Relaxed crystal structures

CsPbBr2Cl (Cmcm), relaxed in HSEsol:
{"group": "Cmcm", "cell": {"a": 4.448, "b": 15.045, "c": 10.811}, "sites": [["Cs", "4c", 0, 0.2637, 0.25], ["Pb", "4a", 0, 0, 0], ["Br", "8f", 0, 0.3683, 0.5524], ["Cl", "4c", 0, 0.9372, 0.25]]}

Cs12Pb11GaBr24Cl12 (Cm), relaxed in HSEsol:
{"group": "Cm", "cell": {"a": 26.291, "b": 13.263, "c": 15.034, "beta": 124.88}, "sites": [["Cs", "2a", 0, 0, 0], ["Cs", "2a", 0.2493, 0, 0.7213], ["Cs", "2a", 0.4992, 0, 0.4938], ["Cs", "2a", 0.7486, 0, 0.2191], ["Cs", "4b", 0.2504, 0.1654, 0.2192], ["Cs", "4b", 0.2509, 0.332, 0.7238], ["Cs", "4b", 0.4978, 0.3315, 0.493], ["Cs", "4b", 0.4986, 0.1639, 0.0024], ["Pb", "2a", 0.1238, 0, 0.8546], ["Pb", "2a", 0.6207, 0, 0.3533], ["Pb", "2a", 0.8735, 0, 0.6115], ["Pb", "4b", 0.1234, 0.3336, 0.8577], ["Pb", "4b", 0.1251, 0.1667, 0.36], ["Pb", "4b", 0.3742, 0.329, 0.1093], ["Pb", "4b", 0.3747, 0.1664, 0.6096], ["Ga", "2a", 0.3665, 0, 0.1053], ["Br", "2a", 0.0977, 0, 0.4645], ["Br", "2a", 0.1521, 0, 0.2542], ["Br", "2a", 0.3479, 0, 0.4507], ["Br", "2a", 0.4012, 0, 0.768], ["Br", "2a", 0.5966, 0, 0.9632], ["Br", "2a", 0.651, 0, 0.7535], ["Br", "2a", 0.8482, 0, 0.9521], ["Br", "2a", 0.8998, 0, 0.2655], ["Br", "4b", 0.0978, 0.1649, 0.963], ["Br", "4b", 0.0989, 0.3329, 0.4656], ["Br", "4b", 0.1498, 0.168, 0.7506], ["Br", "4b", 0.151, 0.3319, 0.2526], ["Br", "4b", 0.3474, 0.3344, 0.4512], ["Br", "4b", 0.3487, 0.1495, 0.9638], ["Br", "4b", 0.3991, 0.1538, 0.2567], ["Br", "4b", 0.402, 0.3315, 0.7705], ["Cl", "2a", 0.0044, 0, 0.6742], ["Cl", "2a", 0.2614, 0, 0.0501], ["Cl", "2a", 0.5005, 0, 0.1797], ["Cl", "2a", 0.7537, 0, 0.5539], ["Cl", "4b", 0.2489, 0.3326, 0.046], ["Cl", "4b", 0.25, 0.1666, 0.5487], ["Cl", "4b", 0.4992, 0.1663, 0.6685], ["Cl", "4b", 0.4994, 0.3336, 0.1731]]}

Cs12Pb11MgBr24Cl12 (C2/m), relaxed in HSEsol:
{"group": "C2/m", "cell": {"a": 26.19, "b": 13.246, "c": 15.048, "beta": 125.02}, "sites": [["Cs", "4i", 0.1259, 0, 0.39], ["Cs", "4i", 0.3755, 0, 0.1149], ["Cs", "8j", 0.1232, 0.1674, 0.8843], ["Cs", "8j", 0.123, 0.3361, 0.3918], ["Pb", "2a", 0, 0, 0], ["Pb", "4g", 0, 0.3336, 0], ["Pb", "4h", 0, 0.1727, 0.5], ["Pb", "4i", 0.254, 0, 0.2522], ["Pb", "8j", 0.249, 0.3336, 0.249], ["Mg", "2d", 0, 0.5, 0.5], ["Br", "4i", 0.0255, 0, 0.6564], ["Br", "4i", 0.2237, 0, 0.8558], ["Br", "4i", 0.2781, 0, 0.6457], ["Br", "4i", 0.4733, 0, 0.8416], ["Br", "8j", 0.0255, 0.3494, 0.6455], ["Br", "8j", 0.027, 0.1665, 0.1593], ["Br", "8j", 0.2246, 0.1652, 0.356], ["Br", "8j", 0.2248, 0.3323, 0.8583], ["Cl", "4i", 0.1279, 0, 0.067], ["Cl", "4i", 0.3883, 0, 0.4391], ["Cl", "8j", 0.1245, 0.3334, 0.0589], ["Cl", "8j", 0.1256, 0.1666, 0.5634]]}

Cs12Pb11GeBr24Cl12 (Cm), relaxed in HSEsol:
{"group": "Cm", "cell": {"a": 26.316, "b": 13.286, "c": 14.979, "beta": 124.68}, "sites": [["Cs", "2a", 0, 0, 0], ["Cs", "2a", 0.2492, 0, 0.7202], ["Cs", "2a", 0.4988, 0, 0.4924], ["Cs", "2a", 0.7491, 0, 0.2195], ["Cs", "4b", 0.2506, 0.1661, 0.2203], ["Cs", "4b", 0.2509, 0.3319, 0.7242], ["Cs", "4b", 0.4985, 0.3322, 0.4942], ["Cs", "4b", 0.499, 0.1645, 0.0018], ["Pb", "2a", 0.1242, 0, 0.8551], ["Pb", "2a", 0.6227, 0, 0.3552], ["Pb", "2a", 0.8741, 0, 0.6128], ["Pb", "4b", 0.1235, 0.3338, 0.8576], ["Pb", "4b", 0.1251, 0.1669, 0.3597], ["Pb", "4b", 0.3742, 0.3297, 0.1099], ["Pb", "4b", 0.3748, 0.1664, 0.6097], ["Ge", "2a", 0.3702, 0, 0.1077], ["Br", "2a", 0.0984, 0, 0.4654], ["Br", "2a", 0.1515, 0, 0.253], ["Br", "2a", 0.3485, 0, 0.4508], ["Br", "2a", 0.4007, 0, 0.768], ["Br", "2a", 0.5975, 0, 0.9646], ["Br", "2a", 0.6501, 0, 0.7518], ["Br", "2a", 0.8488, 0, 0.951], ["Br", "2a", 0.8995, 0, 0.2648], ["Br", "4b", 0.0988, 0.1647, 0.9644], ["Br", "4b", 0.0999, 0.3332, 0.4667], ["Br", "4b", 0.1495, 0.1679, 0.7499], ["Br", "4b", 0.1509, 0.3319, 0.2518], ["Br", "4b", 0.3484, 0.1498, 0.9619], ["Br", "4b", 0.3484, 0.3355, 0.4526], ["Br", "4b", 0.3989, 0.1634, 0.263], ["Br", "4b", 0.4015, 0.3308, 0.771], ["Cl", "2a", 0.0054, 0, 0.6777], ["Cl", "2a", 0.2639, 0, 0.0513], ["Cl", "2a", 0.503, 0, 0.1804], ["Cl", "2a", 0.7545, 0, 0.5542], ["Cl", "4b", 0.2489, 0.3328, 0.0446], ["Cl", "4b", 0.25, 0.167, 0.5472], ["Cl", "4b", 0.4993, 0.1661, 0.6698], ["Cl", "4b", 0.4995, 0.3331, 0.1742]]}

Cs12Pb11GeBr24Cl12 (P1), relaxed in r2SCAN:
{"group": "P1", "cell": {"a": 14.959, "b": 13.465, "c": 14.947, "alpha": 63.28, "beta": 85.3, "gamma": 116.78}, "sites": [["Cs", "1a", 0.3887, 0.9304, 0.8613], ["Cs", "1a", 0.6188, 0.0722, 0.1353], ["Cs", "1a", 0.8914, 0.9291, 0.3586], ["Cs", "1a", 0.1106, 0.0665, 0.6417], ["Cs", "1a", 0.8921, 0.2622, 0.3609], ["Cs", "1a", 0.1109, 0.3962, 0.6432], ["Cs", "1a", 0.3908, 0.2645, 0.861], ["Cs", "1a", 0.6186, 0.4089, 0.1353], ["Cs", "1a", 0.3878, 0.5937, 0.8614], ["Cs", "1a", 0.6182, 0.7417, 0.134], ["Cs", "1a", 0.8908, 0.5954, 0.361], ["Cs", "1a", 0.112, 0.7334, 0.6391], ["Ge", "1a", 0.0047, 0.9822, 0.0101], ["Pb", "1a", 0.2592, 0.0037, 0.2466], ["Pb", "1a", 0.5003, -0.0036, 0.5036], ["Pb", "1a", 0.7576, 0.0015, 0.7485], ["Pb", "1a", 0.5022, 0.3331, 0.4991], ["Pb", "1a", 0.7521, 0.332, 0.749], ["Pb", "1a", 0.0027, 0.3196, 0.0002], ["Pb", "1a", 0.254, 0.3334, 0.2496], ["Pb", "1a", 0.0027, 0.6589, 0.0003], ["Pb", "1a", 0.254, 0.6657, 0.2498], ["Pb", "1a", 0.5022, 0.6661, 0.4989], ["Pb", "1a", 0.7519, 0.6658, 0.7487], ["Br", "1a", 0.6453, 0.0342, 0.9054], ["Br", "1a", 0.362, 0.966, 0.0901], ["Br", "1a", 0.1498, 0.9687, 0.9049], ["Br", "1a", 0.8464, 0.0324, 0.107], ["Br", "1a", 0.1475, 0.0331, 0.4056], ["Br", "1a", 0.8601, 0.964, 0.5889], ["Br", "1a", 0.6592, 0.9651, 0.3946], ["Br", "1a", 0.3414, 0.0339, 0.6071], ["Br", "1a", 0.1473, 0.3673, 0.4082], ["Br", "1a", 0.8603, 0.3011, 0.5895], ["Br", "1a", 0.6603, 0.2974, 0.3931], ["Br", "1a", 0.3442, 0.3669, 0.6056], ["Br", "1a", 0.6457, 0.367, 0.9075], ["Br", "1a", 0.3623, 0.3012, 0.0907], ["Br", "1a", 0.1573, 0.2884, 0.8984], ["Br", "1a", 0.8454, 0.3693, 0.107], ["Br", "1a", 0.6455, 0.7006, 0.9061], ["Br", "1a", 0.3596, 0.6321, 0.0911], ["Br", "1a", 0.1605, 0.6339, 0.8928], ["Br", "1a", 0.8549, 0.7196, 0.1018], ["Br", "1a", 0.1477, 0.7038, 0.4058], ["Br", "1a", 0.859, 0.6321, 0.5899], ["Br", "1a", 0.6607, 0.6317, 0.3924], ["Br", "1a", 0.3425, 0.6986, 0.6055], ["Cl", "1a", 0.5664, 0.2729, 0.6842], ["Cl", "1a", 0.4396, 0.7285, 0.3124], ["Cl", "1a", 0.0692, 0.271, 0.1847], ["Cl", "1a", 0.9358, 0.7228, 0.8168], ["Cl", "1a", 0.0684, 0.6058, 0.1846], ["Cl", "1a", 0.9297, 0.0545, 0.8119], ["Cl", "1a", 0.5672, 0.6069, 0.6838], ["Cl", "1a", 0.4345, 0.0626, 0.3063], ["Cl", "1a", 0.5589, 0.9369, 0.6819], ["Cl", "1a", 0.4405, 0.3963, 0.3119], ["Cl", "1a", 0.0619, 0.9419, 0.1618], ["Cl", "1a", 0.9351, 0.3894, 0.8163]]}

Cs12Pb11CrBr24Cl12 (P-1), relaxed in r2SCAN:
{"group": "P-1", "cell": {"a": 13.449, "b": 14.859, "c": 14.86, "alpha": 61.6, "beta": 63.4, "gamma": 63.15}, "sites": [["Cs", "2i", 0.0412, 0.3611, 0.888], ["Cs", "2i", 0.1266, 0.1386, 0.6098], ["Cs", "2i", 0.2145, 0.8537, 0.3917], ["Cs", "2i", 0.2908, 0.6345, 0.1206], ["Cs", "2i", 0.3736, 0.3646, 0.8823], ["Cs", "2i", 0.4566, 0.1461, 0.6085], ["Pb", "1a", 0, 0, 0], ["Pb", "2i", 0.0849, 0.2485, 0.25], ["Pb", "2i", 0.1707, 0.4964, 0.5056], ["Pb", "2i", 0.253, 0.7448, 0.7496], ["Pb", "2i", 0.3339, 0.9993, 0.0005], ["Pb", "2i", 0.4181, 0.249, 0.2473], ["Cr", "1h", 0.5, 0.5, 0.5], ["Br", "2i", 0.0201, 0.6064, 0.3427], ["Br", "2i", 0.0593, 0.9069, 0.6442], ["Br", "2i", 0.1076, 0.593, 0.8565], ["Br", "2i", 0.1396, 0.8938, 0.1596], ["Br", "2i", 0.1926, 0.1032, 0.843], ["Br", "2i", 0.2244, 0.4073, 0.1433], ["Br", "2i", 0.2799, 0.0894, 0.354], ["Br", "2i", 0.3015, 0.3957, 0.659], ["Br", "2i", 0.3824, 0.5893, 0.3628], ["Br", "2i", 0.3893, 0.9061, 0.6444], ["Br", "2i", 0.4409, 0.5918, 0.8597], ["Br", "2i", 0.4744, 0.8958, 0.1582], ["Cl", "2i", 0.0411, 0.6873, 0.5642], ["Cl", "2i", 0.1313, 0.8127, 0.9294], ["Cl", "2i", 0.2093, 0.187, 0.0619], ["Cl", "2i", 0.2924, 0.3144, 0.4323], ["Cl", "2i", 0.3947, 0.654, 0.5588], ["Cl", "2i", 0.457, 0.8087, 0.9432]]}

Cs12Pb11BeBr24Cl12 (P1), relaxed in r2SCAN:
{"group": "P1", "cell": {"a": 14.982, "b": 13.607, "c": 14.978, "alpha": 63.09, "beta": 85.12, "gamma": 117.04}, "sites": [["Cs", "1a", 0.3887, 0.9304, 0.8613], ["Cs", "1a", 0.6155, 0.071, 0.1346], ["Cs", "1a", 0.8874, 0.928, 0.3577], ["Cs", "1a", 0.1053, 0.0642, 0.643], ["Cs", "1a", 0.8899, 0.2607, 0.3613], ["Cs", "1a", 0.1078, 0.3935, 0.6453], ["Cs", "1a", 0.3865, 0.2652, 0.8612], ["Cs", "1a", 0.6148, 0.4056, 0.1357], ["Cs", "1a", 0.3885, 0.5943, 0.8616], ["Cs", "1a", 0.6233, 0.7479, 0.1307], ["Cs", "1a", 0.8824, 0.5836, 0.372], ["Cs", "1a", 0.1111, 0.7327, 0.6368], ["Be", "1a", 0.0252, 0.8824, 0.0589], ["Pb", "1a", 0.2586, 0.0019, 0.2481], ["Pb", "1a", 0.4967, -0.0058, 0.5054], ["Pb", "1a", 0.757, 0.0006, 0.7486], ["Pb", "1a", 0.4989, 0.3319, 0.4991], ["Pb", "1a", 0.7497, 0.33, 0.7505], ["Pb", "1a", 0.0018, 0.3094, -0.0008], ["Pb", "1a", 0.2522, 0.3328, 0.2495], ["Pb", "1a", 0.0006, 0.6416, -0.0031], ["Pb", "1a", 0.2515, 0.6639, 0.2496], ["Pb", "1a", 0.4993, 0.6654, 0.4981], ["Pb", "1a", 0.749, 0.664, 0.7481], ["Br", "1a", 0.6432, 0.0342, 0.905], ["Br", "1a", 0.358, 0.9646, 0.09], ["Br", "1a", 0.1425, 0.9591, 0.9162], ["Br", "1a", 0.8385, 0.0345, 0.1117], ["Br", "1a", 0.1449, 0.032, 0.4052], ["Br", "1a", 0.8574, 0.9615, 0.5884], ["Br", "1a", 0.6544, 0.9632, 0.3964], ["Br", "1a", 0.3369, 0.0333, 0.6092], ["Br", "1a", 0.1449, 0.3668, 0.4077], ["Br", "1a", 0.8577, 0.2983, 0.5908], ["Br", "1a", 0.6575, 0.2965, 0.3925], ["Br", "1a", 0.3411, 0.3646, 0.6058], ["Br", "1a", 0.6421, 0.3656, 0.9074], ["Br", "1a", 0.3595, 0.2981, 0.092], ["Br", "1a", 0.1636, 0.3055, 0.8901], ["Br", "1a", 0.8396, 0.3633, 0.1101], ["Br", "1a", 0.6458, 0.6981, 0.9081], ["Br", "1a", 0.3589, 0.6319, 0.0915], ["Br", "1a", 0.1635, 0.6355, 0.888], ["Br", "1a", 0.8678, 0.7274, 0.1001], ["Br", "1a", 0.1452, 0.702, 0.4055], ["Br", "1a", 0.8572, 0.6318, 0.5903], ["Br", "1a", 0.6584, 0.6304, 0.3919], ["Br", "1a", 0.3414, 0.6986, 0.6043], ["Cl", "1a", 0.5637, 0.2732, 0.6836], ["Cl", "1a", 0.4369, 0.7267, 0.3117], ["Cl", "1a", 0.0688, 0.2699, 0.1854], ["Cl", "1a", 0.9341, 0.7185, 0.8165], ["Cl", "1a", 0.0649, 0.6093, 0.183], ["Cl", "1a", 0.9251, 0.0541, 0.8091], ["Cl", "1a", 0.5664, 0.6073, 0.6818], ["Cl", "1a", 0.4318, 0.0612, 0.306], ["Cl", "1a", 0.5542, 0.9358, 0.6811], ["Cl", "1a", 0.4411, 0.3992, 0.3099], ["Cl", "1a", 0.0587, 0.9326, 0.1579], ["Cl", "1a", 0.9313, 0.389, 0.8161]]}

Cs12Pb11GaBr24Cl12 (P1), relaxed in r2SCAN:
{"group": "P1", "cell": {"a": 14.967, "b": 13.456, "c": 14.944, "alpha": 63.3, "beta": 85.25, "gamma": 116.84}, "sites": [["Cs", "1a", 0.3887, 0.9304, 0.8613], ["Cs", "1a", 0.6155, 0.0709, 0.1366], ["Cs", "1a", 0.8901, 0.9297, 0.3587], ["Cs", "1a", 0.1083, 0.0658, 0.6423], ["Cs", "1a", 0.8915, 0.2618, 0.3606], ["Cs", "1a", 0.1086, 0.393, 0.6436], ["Cs", "1a", 0.3926, 0.265, 0.8602], ["Cs", "1a", 0.6189, 0.4091, 0.1352], ["Cs", "1a", 0.3836, 0.589, 0.863], ["Cs", "1a", 0.6204, 0.7442, 0.1323], ["Cs", "1a", 0.8896, 0.5955, 0.3602], ["Cs", "1a", 0.1112, 0.7335, 0.6387], ["Ga", "1a", 0.0141, 0.982, 0.0122], ["Pb", "1a", 0.2574, 0.0023, 0.2479], ["Pb", "1a", 0.498, -0.0059, 0.5054], ["Pb", "1a", 0.7567, 0.0005, 0.7498], ["Pb", "1a", 0.5014, 0.3328, 0.4986], ["Pb", "1a", 0.752, 0.3321, 0.7485], ["Pb", "1a", -0.0004, 0.3164, 0.0014], ["Pb", "1a", 0.2541, 0.3335, 0.2494], ["Pb", "1a", 0.0019, 0.659, -0.0002], ["Pb", "1a", 0.2531, 0.6652, 0.2496], ["Pb", "1a", 0.501, 0.6654, 0.4988], ["Pb", "1a", 0.7508, 0.6657, 0.7485], ["Br", "1a", 0.6442, 0.0346, 0.9057], ["Br", "1a", 0.36, 0.9655, 0.0903], ["Br", "1a", 0.1496, 0.9713, 0.9038], ["Br", "1a", 0.8429, 0.0349, 0.1089], ["Br", "1a", 0.1461, 0.0329, 0.4062], ["Br", "1a", 0.859, 0.9642, 0.589], ["Br", "1a", 0.657, 0.9647, 0.3956], ["Br", "1a", 0.3396, 0.034, 0.6081], ["Br", "1a", 0.1463, 0.3664, 0.408], ["Br", "1a", 0.8593, 0.3004, 0.5892], ["Br", "1a", 0.659, 0.2952, 0.3936], ["Br", "1a", 0.3432, 0.3656, 0.6061], ["Br", "1a", 0.6457, 0.3669, 0.9075], ["Br", "1a", 0.3618, 0.3001, 0.0906], ["Br", "1a", 0.1457, 0.2637, 0.9051], ["Br", "1a", 0.8463, 0.3678, 0.1054], ["Br", "1a", 0.6427, 0.6983, 0.9065], ["Br", "1a", 0.3599, 0.6325, 0.0905], ["Br", "1a", 0.1607, 0.6367, 0.8914], ["Br", "1a", 0.8576, 0.7252, 0.0984], ["Br", "1a", 0.1462, 0.7016, 0.4064], ["Br", "1a", 0.8585, 0.6327, 0.5893], ["Br", "1a", 0.66, 0.6322, 0.3921], ["Br", "1a", 0.3394, 0.6942, 0.6075], ["Cl", "1a", 0.5669, 0.2734, 0.6831], ["Cl", "1a", 0.4383, 0.727, 0.3125], ["Cl", "1a", 0.0697, 0.2721, 0.1834], ["Cl", "1a", 0.9343, 0.7217, 0.817], ["Cl", "1a", 0.0675, 0.6058, 0.1839], ["Cl", "1a", 0.9267, 0.0517, 0.8147], ["Cl", "1a", 0.5659, 0.6069, 0.6837], ["Cl", "1a", 0.4333, 0.0622, 0.3078], ["Cl", "1a", 0.5559, 0.9329, 0.6838], ["Cl", "1a", 0.4408, 0.3972, 0.311], ["Cl", "1a", 0.0629, 0.9434, 0.165], ["Cl", "1a", 0.935, 0.3891, 0.8161]]}

Cs12Pb11SiBr24Cl12 (P1), relaxed in r2SCAN:
{"group": "P1", "cell": {"a": 14.988, "b": 13.536, "c": 14.965, "alpha": 63.24, "beta": 85.14, "gamma": 116.91}, "sites": [["Cs", "1a", 0.3887, 0.9304, 0.8613], ["Cs", "1a", 0.6166, 0.0719, 0.1347], ["Cs", "1a", 0.8889, 0.9268, 0.3596], ["Cs", "1a", 0.1086, 0.0646, 0.6417], ["Cs", "1a", 0.8904, 0.2594, 0.3616], ["Cs", "1a", 0.1092, 0.3941, 0.6447], ["Cs", "1a", 0.3895, 0.2654, 0.8601], ["Cs", "1a", 0.617, 0.4085, 0.1345], ["Cs", "1a", 0.3887, 0.5949, 0.8611], ["Cs", "1a", 0.62, 0.7445, 0.1325], ["Cs", "1a", 0.8873, 0.5888, 0.3652], ["Cs", "1a", 0.1108, 0.7315, 0.6394], ["Si", "1a", 0.0039, 0.9662, 0.0152], ["Pb", "1a", 0.2592, 0.0029, 0.247], ["Pb", "1a", 0.4978, -0.0051, 0.504], ["Pb", "1a", 0.7563, 0.0008, 0.7463], ["Pb", "1a", 0.5007, 0.3321, 0.4989], ["Pb", "1a", 0.7511, 0.3303, 0.7496], ["Pb", "1a", 0.002, 0.3132, 0.0006], ["Pb", "1a", 0.2531, 0.3327, 0.2496], ["Pb", "1a", 0.0019, 0.6494, 0.0008], ["Pb", "1a", 0.2527, 0.6639, 0.2502], ["Pb", "1a", 0.5009, 0.6654, 0.4986], ["Pb", "1a", 0.7511, 0.6643, 0.7487], ["Br", "1a", 0.6445, 0.0336, 0.9046], ["Br", "1a", 0.3599, 0.9647, 0.09], ["Br", "1a", 0.1447, 0.9636, 0.9111], ["Br", "1a", 0.8396, 0.0329, 0.1138], ["Br", "1a", 0.1464, 0.0318, 0.4053], ["Br", "1a", 0.8589, 0.9617, 0.5879], ["Br", "1a", 0.6562, 0.9637, 0.3956], ["Br", "1a", 0.339, 0.033, 0.6082], ["Br", "1a", 0.1461, 0.3663, 0.4082], ["Br", "1a", 0.8593, 0.3003, 0.5893], ["Br", "1a", 0.6586, 0.2965, 0.3922], ["Br", "1a", 0.3428, 0.3655, 0.6055], ["Br", "1a", 0.6438, 0.3658, 0.9073], ["Br", "1a", 0.361, 0.2996, 0.091], ["Br", "1a", 0.1628, 0.3006, 0.8941], ["Br", "1a", 0.8424, 0.3669, 0.109], ["Br", "1a", 0.6457, 0.6999, 0.9062], ["Br", "1a", 0.3592, 0.6314, 0.0916], ["Br", "1a", 0.1615, 0.6346, 0.8917], ["Br", "1a", 0.8587, 0.721, 0.1025], ["Br", "1a", 0.1465, 0.7033, 0.4055], ["Br", "1a", 0.8585, 0.6311, 0.5901], ["Br", "1a", 0.6597, 0.6305, 0.3921], ["Br", "1a", 0.3418, 0.6981, 0.6048], ["Cl", "1a", 0.5654, 0.2728, 0.6834], ["Cl", "1a", 0.4383, 0.7275, 0.3124], ["Cl", "1a", 0.0688, 0.2687, 0.1855], ["Cl", "1a", 0.9344, 0.7197, 0.8181], ["Cl", "1a", 0.0668, 0.6029, 0.1854], ["Cl", "1a", 0.9266, 0.0542, 0.806], ["Cl", "1a", 0.5676, 0.6075, 0.6824], ["Cl", "1a", 0.4322, 0.0624, 0.305], ["Cl", "1a", 0.5553, 0.9366, 0.6804], ["Cl", "1a", 0.4403, 0.3971, 0.3111], ["Cl", "1a", 0.0582, 0.9341, 0.1558], ["Cl", "1a", 0.9325, 0.3873, 0.8171]]}

Cs12Pb11ZnBr24Cl12 (P1), relaxed in HSEsol:
{"group": "P1", "cell": {"a": 14.846, "b": 13.333, "c": 14.759, "alpha": 63.26, "beta": 85.18, "gamma": 117.03}, "sites": [["Cs", "1a", 0.3887, 0.9304, 0.8613], ["Cs", "1a", 0.6033, 0.0664, 0.1401], ["Cs", "1a", 0.8854, 0.9266, 0.3609], ["Cs", "1a", 0.1022, 0.0611, 0.6448], ["Cs", "1a", 0.885, 0.2574, 0.3612], ["Cs", "1a", 0.1015, 0.3889, 0.6441], ["Cs", "1a", 0.388, 0.2628, 0.86], ["Cs", "1a", 0.6125, 0.406, 0.1354], ["Cs", "1a", 0.3813, 0.5909, 0.8649], ["Cs", "1a", 0.616, 0.7457, 0.1338], ["Cs", "1a", 0.8818, 0.5921, 0.3617], ["Cs", "1a", 0.1047, 0.7298, 0.642], ["Zn", "1a", 0.0383, 0.9707, 0.0214], ["Pb", "1a", 0.2521, -0.0013, 0.2515], ["Pb", "1a", 0.4903, -0.0091, 0.5062], ["Pb", "1a", 0.7503, -0.0009, 0.7468], ["Pb", "1a", 0.4952, 0.33, 0.4999], ["Pb", "1a", 0.7477, 0.33, 0.7496], ["Pb", "1a", -0.0115, 0.3072, 0.0071], ["Pb", "1a", 0.2492, 0.331, 0.2508], ["Pb", "1a", -0.0022, 0.658, 0.0007], ["Pb", "1a", 0.2456, 0.6614, 0.2519], ["Pb", "1a", 0.4943, 0.6623, 0.5011], ["Pb", "1a", 0.7453, 0.6633, 0.7496], ["Br", "1a", 0.6412, 0.0335, 0.9066], ["Br", "1a", 0.3523, 0.9618, 0.0921], ["Br", "1a", 0.157, 0.9602, 0.9035], ["Br", "1a", 0.8245, 0.0348, 0.1228], ["Br", "1a", 0.1409, 0.0306, 0.4089], ["Br", "1a", 0.8539, 0.961, 0.5884], ["Br", "1a", 0.6487, 0.9603, 0.3993], ["Br", "1a", 0.3338, 0.0318, 0.6101], ["Br", "1a", 0.1394, 0.3619, 0.4094], ["Br", "1a", 0.8539, 0.3004, 0.5881], ["Br", "1a", 0.653, 0.2932, 0.3932], ["Br", "1a", 0.3368, 0.3612, 0.6081], ["Br", "1a", 0.6392, 0.3637, 0.9088], ["Br", "1a", 0.3553, 0.2976, 0.0903], ["Br", "1a", 0.1128, 0.2103, 0.9187], ["Br", "1a", 0.843, 0.36, 0.1041], ["Br", "1a", 0.6384, 0.6962, 0.9086], ["Br", "1a", 0.3553, 0.6308, 0.0923], ["Br", "1a", 0.1548, 0.6389, 0.8947], ["Br", "1a", 0.8691, 0.7622, 0.0843], ["Br", "1a", 0.1396, 0.6972, 0.4095], ["Br", "1a", 0.8541, 0.6312, 0.5905], ["Br", "1a", 0.6535, 0.6303, 0.394], ["Br", "1a", 0.3312, 0.687, 0.6129], ["Cl", "1a", 0.5623, 0.2727, 0.6834], ["Cl", "1a", 0.4299, 0.7226, 0.3148], ["Cl", "1a", 0.0637, 0.2683, 0.1856], ["Cl", "1a", 0.9282, 0.7182, 0.8179], ["Cl", "1a", 0.0574, 0.6001, 0.1879], ["Cl", "1a", 0.9213, 0.0537, 0.8036], ["Cl", "1a", 0.5579, 0.6032, 0.6872], ["Cl", "1a", 0.4327, 0.0654, 0.3087], ["Cl", "1a", 0.5472, 0.928, 0.6856], ["Cl", "1a", 0.4378, 0.3977, 0.3092], ["Cl", "1a", 0.0624, 0.9329, 0.182], ["Cl", "1a", 0.9304, 0.386, 0.8169]]}

Cs12Pb11ZnBr24Cl12 (C2/m), no spin, relaxed in HSEsol:
{"group": "C2/m", "cell": {"a": 26.161, "b": 13.233, "c": 15.067, "beta": 125.09}, "sites": [["Cs", "4i", 0.1259, 0, 0.3904], ["Cs", "4i", 0.376, 0, 0.1166], ["Cs", "8j", 0.1229, 0.1674, 0.883], ["Cs", "8j", 0.1226, 0.3364, 0.3922], ["Pb", "2a", 0, 0, 0], ["Pb", "4g", 0, 0.3337, 0], ["Pb", "4h", 0, 0.174, 0.5], ["Pb", "4i", 0.2541, 0, 0.2515], ["Pb", "8j", 0.2487, 0.3337, 0.2486], ["Zn", "2d", 0, 0.5, 0.5], ["Br", "4i", 0.0254, 0, 0.6564], ["Br", "4i", 0.224, 0, 0.856], ["Br", "4i", 0.2786, 0, 0.6461], ["Br", "4i", 0.473, 0, 0.8415], ["Br", "8j", 0.0253, 0.3505, 0.6441], ["Br", "8j", 0.0272, 0.1663, 0.1593], ["Br", "8j", 0.2245, 0.1646, 0.3556], ["Br", "8j", 0.2253, 0.3323, 0.8589], ["Cl", "4i", 0.1288, 0, 0.0685], ["Cl", "4i", 0.3928, 0, 0.4406], ["Cl", "8j", 0.1243, 0.3333, 0.0573], ["Cl", "8j", 0.1259, 0.1668, 0.5635]]}

Cs12Pb11AlBr24Cl12 (Cm), relaxed in HSEsol:
{"group": "Cm", "cell": {"a": 26.291, "b": 13.339, "c": 15.004, "beta": 124.78}, "sites": [["Cs", "2a", 0, 0, 0], ["Cs", "2a", 0.2465, 0, 0.7652], ["Cs", "2a", 0.4952, 0, 0.4825], ["Cs", "2a", 0.7457, 0, 0.2617], ["Cs", "4b", 0.2436, 0.1682, 0.2598], ["Cs", "4b", 0.2449, 0.3325, 0.7592], ["Cs", "4b", 0.4952, 0.1662, 0.9842], ["Cs", "4b", 0.4948, 0.3364, 0.4783], ["Pb", "2a", 0.3701, 0, 0.6246], ["Pb", "2a", 0.6204, 0, 0.8655], ["Pb", "2a", 0.873, 0, 0.1276], ["Pb", "4b", 0.1197, 0.1664, 0.8718], ["Pb", "4b", 0.1205, 0.332, 0.3702], ["Pb", "4b", 0.3701, 0.1669, 0.1231], ["Pb", "4b", 0.3717, 0.3346, 0.6253], ["Al", "2a", 0.1306, 0, 0.3855], ["Br", "2a", 0.0937, 0, 0.7136], ["Br", "2a", 0.1479, 0, 0.0316], ["Br", "2a", 0.3428, 0, 0.2281], ["Br", "2a", 0.3973, 0, 0.0188], ["Br", "2a", 0.5948, 0, 0.218], ["Br", "2a", 0.6473, 0, 0.5348], ["Br", "2a", 0.846, 0, 0.732], ["Br", "2a", 0.8978, 0, 0.5186], ["Br", "4b", 0.093, 0.3274, 0.7089], ["Br", "4b", 0.0956, 0.1778, 0.215], ["Br", "4b", 0.145, 0.138, 0.5112], ["Br", "4b", 0.1464, 0.3384, 0.0259], ["Br", "4b", 0.3431, 0.1673, 0.7281], ["Br", "4b", 0.3431, 0.332, 0.2286], ["Br", "4b", 0.3962, 0.1651, 0.5182], ["Br", "4b", 0.3959, 0.3327, 0.0172], ["Cl", "2a", 0.2274, 0, 0.4238], ["Cl", "2a", 0.4882, 0, 0.8011], ["Cl", "2a", 0.7396, 0, 0.9247], ["Cl", "2a", 0.9916, 0, 0.3012], ["Cl", "4b", 0.2448, 0.1677, 0.934], ["Cl", "4b", 0.2466, 0.334, 0.4368], ["Cl", "4b", 0.4955, 0.1665, 0.3094], ["Cl", "4b", 0.4958, 0.3359, 0.8149]]}
